Relaxed surfaces of Pt3Ge2 (Cmcm)

Miller indices refer to the conventional cell with roughly a = 3.5 Å, b = 12.3 Å, c = 7.6 Å. A slab's termination, or an adsorbate's site, needn't be the most stable one. Unless it was free, the lattice is the bulk crystal's, which may come from another functional.

A (110) slab (16 Ge and 24 Pt atoms), relaxed in r2SCAN:
40
Lattice="6.3604 0 0 0 7.6056 0 0 0 27.6004" pbc="T T F"
Ge 6.276 3.864 7.211
Ge 3.172 1.844 8.172
Pt 4.066 4.218 8.414
Pt 4.079 7.145 8.498
Pt 5.57 1.908 8.713
Pt 6.298 5.707 8.954
Pt 1.468 3.378 9.242
Pt 1.439 0.488 9.323
Ge 2.373 5.734 9.486
Ge 5.517 0.027 10.467
Ge 5.517 3.785 10.462
Ge 2.093 1.894 11.317
Pt 3.098 4.252 11.556
Pt 3.071 7.117 11.623
Pt 4.53 1.878 12.009
Pt 5.361 5.712 12.243
Pt 0.486 0.459 12.673
Pt 0.467 3.347 12.662
Ge 1.458 5.69 12.911
Ge 4.475 0.005 13.821
Ge 4.443 3.807 13.779
Ge 1.099 1.887 14.69
Pt 2.072 4.261 14.928
Pt 2.091 7.15 14.939
Pt 3.557 1.909 15.357
Pt 4.388 5.681 15.591
Pt 5.82 0.449 16.044
Pt 5.847 3.314 15.978
Ge 0.465 5.697 16.283
Ge 3.401 3.83 17.133
Ge 3.401 7.588 17.138
Ge 0.185 1.931 18.114
Pt 1.118 4.291 18.277
Pt 1.09 7.181 18.359
Pt 2.62 1.904 18.647
Pt 3.348 5.71 18.888
Pt 4.839 3.342 19.102
Pt 4.852 0.415 19.187
Ge 5.746 5.646 19.428
Ge 2.642 0.061 20.389

A (110) slab (16 Ge and 24 Pt atoms), relaxed in r2SCAN with the first 15 atoms held:
40
Lattice="6.3604 0 0 0 7.6056 0 0 0 26.742" pbc="T T F"
Ge 2.07 1.901 11.314
Pt 3.051 4.248 11.592
Pt 3.051 7.16 11.592
Pt 4.526 1.901 12.012
Pt 5.343 5.704 12.244
Pt 0.457 0.445 12.663
Pt 0.457 3.357 12.663
Ge 1.438 5.704 12.942
Ge 4.459 0 13.8
Ge 4.459 3.803 13.8
Ge 1.119 1.901 14.659
Pt 2.101 4.248 14.938
Pt 2.101 7.16 14.938
Pt 3.575 1.901 15.357
Pt 4.392 5.704 15.589
Ge 6.261 3.855 7.165
Ge 6.261 7.554 7.165
Ge 3.099 1.901 8.151
Pt 4.03 4.202 8.406
Pt 4.03 7.206 8.406
Pt 5.546 1.901 8.64
Pt 6.249 5.704 8.917
Pt 1.415 0.416 9.268
Pt 1.415 3.387 9.268
Ge 2.377 5.704 9.522
Ge 5.464 0.022 10.496
Ge 5.464 3.781 10.496
Pt 5.846 0.48 15.984
Pt 5.846 3.323 15.984
Ge 0.466 5.704 16.295
Ge 3.362 -0.001 17.169
Ge 3.362 3.803 17.169
Ge 0.204 1.901 18.123
Pt 1.092 4.294 18.321
Pt 1.092 7.115 18.321
Pt 2.606 1.901 18.613
Pt 3.352 5.704 18.776
Pt 4.831 0.473 19.093
Pt 4.831 3.33 19.093
Ge 5.7 5.704 19.439

A (100) slab (24 Ge and 36 Pt atoms), relaxed in r2SCAN with the first 30 atoms held:
60
Lattice="7.6056 0 0 0 12.2362 0 0 0 24.6527" pbc="T T F"
Ge 0 0 10.588
Ge 3.803 0 10.588
Ge 5.704 3.14 10.588
Pt 0.445 4.16 10.588
Pt 3.357 4.16 10.588
Pt 5.704 5.693 10.588
Pt 1.901 6.543 10.588
Pt 4.248 8.076 10.588
Pt 7.16 8.076 10.588
Ge 1.901 9.096 10.588
Pt 1.901 0.425 12.326
Pt 4.248 1.958 12.326
Pt 7.16 1.958 12.326
Ge 1.901 2.978 12.326
Ge 0 6.118 12.326
Ge 3.803 6.118 12.326
Ge 5.704 9.258 12.326
Pt 0.445 10.278 12.326
Pt 3.357 10.278 12.326
Pt 5.704 11.811 12.326
Ge 0 0 14.065
Ge 3.803 0 14.065
Ge 5.704 3.14 14.065
Pt 0.445 4.16 14.065
Pt 3.357 4.16 14.065
Pt 5.704 5.693 14.065
Pt 1.901 6.543 14.065
Pt 4.248 8.076 14.065
Pt 7.16 8.076 14.065
Ge 1.901 9.096 14.065
Pt 5.704 5.769 7.205
Pt 1.901 6.467 7.205
Ge 5.704 3.31 7.314
Pt 0.468 4.195 7.329
Pt 3.335 4.195 7.329
Pt 4.271 8.041 7.329
Pt 7.138 8.041 7.329
Ge 1.901 8.926 7.314
Ge 1.901 2.852 8.794
Ge 0 6.118 8.814
Ge 3.803 6.118 8.814
Ge 5.704 9.384 8.794
Pt 4.301 1.906 8.864
Pt 7.107 1.906 8.864
Pt 0.498 10.331 8.864
Pt 3.305 10.331 8.864
Pt 1.901 0.421 9.011
Pt 5.704 11.815 9.011
Pt 4.193 1.916 15.677
Pt 7.216 1.916 15.677
Ge 1.901 2.865 15.676
Ge 0 6.118 15.729
Ge 3.803 6.118 15.729
Ge 5.704 9.372 15.676
Pt 0.39 10.32 15.677
Pt 3.413 10.32 15.677
Pt 1.901 0.354 15.861
Pt 5.704 11.882 15.861
Ge 0 0 17.447
Ge 3.803 0 17.447

A (130) slab (16 Ge and 24 Pt atoms), relaxed in r2SCAN:
40
Lattice="7.6056 0 0 0 8.04 0 0 0 24.2539" pbc="T T F"
Pt 5.704 3.251 7.638
Ge 1.901 7.998 7.729
Pt 0.49 1.934 8.141
Pt 3.313 1.934 8.141
Ge 0.131 4.428 8.176
Ge 3.672 4.428 8.176
Pt 4.206 7.12 8.281
Pt 7.202 7.12 8.281
Ge 5.704 1.024 8.574
Pt 1.901 5.88 9.155
Pt 5.704 5.333 9.728
Ge 1.901 2.137 10.203
Pt 0.445 4.139 10.775
Pt 3.358 4.139 10.775
Ge 3.849 6.751 10.801
Ge 7.559 6.751 10.801
Pt 4.285 1.319 10.888
Pt 7.123 1.319 10.888
Ge 5.704 3.359 11.361
Pt 1.901 0.148 11.758
Pt 5.704 7.606 12.496
Ge 1.901 4.394 12.893
Pt 0.483 6.434 13.366
Pt 3.32 6.434 13.366
Ge 0.046 1.003 13.453
Ge 3.757 1.003 13.453
Pt 4.248 3.615 13.479
Pt 7.16 3.615 13.479
Ge 5.704 5.617 14.05
Pt 1.901 2.42 14.526
Pt 5.704 1.874 15.099
Ge 1.901 6.73 15.68
Pt 0.404 0.634 15.973
Pt 3.399 0.634 15.973
Ge 3.933 3.326 16.078
Ge 7.475 3.326 16.078
Pt 4.293 5.82 16.113
Pt 7.115 5.82 16.113
Ge 5.704 7.796 16.525
Pt 1.901 4.502 16.616

A (111) slab (32 Ge and 48 Pt atoms), relaxed in r2SCAN:
80
Lattice="8.3629 0 0 -1.4461 12.6383 0 0 0 26.4681" pbc="T T F"
Ge 8.108 0.209 7.128
Pt 2.998 4.509 7.9
Pt 2.189 10.9 8.021
Pt 7.171 2.278 8.243
Pt 4.393 12.515 8.171
Pt 5.117 6.219 8.259
Pt 6.362 8.585 8.336
Ge 4.445 10.002 8.446
Ge 3.552 0.646 8.468
Ge 0.945 3.47 8.513
Ge 5.258 3.721 8.473
Ge 0.187 9.674 8.497
Ge 2.789 6.815 8.574
Pt 1.12 0.975 9.181
Pt 6.657 11.224 9.216
Pt 7.404 4.875 9.334
Pt 0.343 7.302 9.316
Pt 3.192 2.66 9.905
Pt 2.472 8.95 9.89
Ge 7.009 0.735 10.214
Ge 6.343 7.016 10.233
Pt 1.657 5.132 10.479
Pt 0.841 11.427 10.473
Pt 4.469 0.526 11.049
Pt 5.786 3.002 11.043
Pt 5.055 9.358 11.018
Pt 3.767 6.898 11.122
Ge 3.026 10.721 11.649
Ge 2.024 1.117 11.674
Ge -0.423 4.264 11.703
Ge 3.778 4.419 11.66
Ge 1.301 7.422 11.691
Ge -1.165 10.589 11.698
Pt 7.952 1.788 12.343
Pt 5.913 5.651 12.397
Pt 7.204 8.139 12.375
Pt 5.17 11.974 12.385
Pt 1.706 3.503 12.91
Pt 0.993 9.836 12.917
Ge 5.453 1.564 13.209
Ge 4.766 7.92 13.259
Pt 0.149 5.982 13.558
Pt -0.584 12.287 13.551
Pt 3.014 1.346 14.093
Pt 4.306 3.834 14.071
Pt 2.266 7.697 14.125
Pt 3.602 10.149 14.083
Ge 0.555 2.063 14.777
Ge 6.44 5.066 14.808
Ge 2.279 5.221 14.765
Ge -0.169 8.368 14.795
Ge 5.746 11.402 14.819
Ge 1.575 11.534 14.77
Pt 6.451 2.587 15.346
Pt 5.164 0.127 15.45
Pt 4.432 6.482 15.425
Pt 5.75 8.959 15.419
Pt 0.198 4.353 15.989
Pt -0.432 10.696 15.995
Ge 3.876 2.469 16.235
Ge 3.209 8.75 16.254
Pt 7.746 0.535 16.578
Pt 7.026 6.825 16.563
Pt 2.814 4.61 17.134
Pt 1.513 2.183 17.152
Pt 0.735 8.51 17.287
Pt 2.116 10.899 17.252
Ge 7.43 2.67 17.894
Ge 4.961 5.764 17.995
Ge 0.91 6.015 17.955
Ge 6.667 8.839 18
Ge 4.328 12.121 18.023
Ge 0.223 12.449 17.971
Pt 3.857 0.9 18.132
Pt 5.102 3.266 18.209
Pt 3.048 7.207 18.225
Pt 4.38 9.608 18.297
Pt 6.583 11.224 18.447
Pt 7.221 4.976 18.568
Ge 2.111 9.276 19.34
